Relaxed structures from a DFT study of the aqueous oxidation of the Si-Si bond of Si(OH)3-SiH3 (a cluster model of silicon) by H2O2; no further explicit waters

They can include metastable forms and fragments. Learned potentials proposed many of the starting structures.

The reactants' complex (8 H, 5 O and 2 Si atoms, singlet), relaxed in B3LYP-D4 in a continuum of water:
15
pbc="F F F"
O 0.588 -0.176 -1.099
Si -0.345 -0.708 0.174
O -1.261 -2.005 -0.252
O -1.284 0.591 0.519
Si 0.937 -1.405 2
O -0.632 2.792 -1.066
O 0.643 2.496 -1.666
H 1.248 -0.765 -1.497
H -1.911 -1.921 -0.969
H -1.123 1.425 0.021
H 1.839 -0.301 2.422
H 0.06 -1.771 3.142
H 1.764 -2.584 1.633
H -1.236 2.818 -1.832
H 0.713 1.515 -1.53

The products' complex (8 H, 5 O and 2 Si atoms, singlet), relaxed in B3LYP-D4 in a continuum of water:
15
pbc="F F F"
O -1.215 -0.64 1.282
Si -1.279 0.267 -0.063
O -0.853 1.833 0.187
O -2.829 0.106 -0.557
Si 1.292 -0.277 -1.785
O 1.234 -0.998 2.343
O -0.251 -0.25 -1.21
H -0.325 -0.771 1.704
H -1.314 2.335 0.876
H -3.123 0.601 -1.336
H 1.724 1.094 -2.145
H 2.201 -0.824 -0.747
H 1.316 -1.146 -2.984
H 1.551 -0.21 2.814
H 1.871 -1.121 1.62

An intermediate (8 H, 5 O and 2 Si atoms, singlet), relaxed in B3LYP-D4 in a continuum of water:
15
pbc="F F F"
O 1.647 1.347 -0.092
Si -0.121 0.295 -0.154
O -0.519 1.341 1.085
O -0.26 0.859 -1.709
Si -1.975 -1.2 -0.251
O 2.289 -1.056 0.335
O 0.828 -1.102 0.158
H 1.656 2.038 0.592
H -1.398 1.227 1.475
H 0.391 1.513 -2.009
H -2.183 -1.966 1.012
H -1.835 -2.198 -1.349
H -3.248 -0.461 -0.506
H 2.35 0.698 0.146
H 2.378 -1.335 1.266
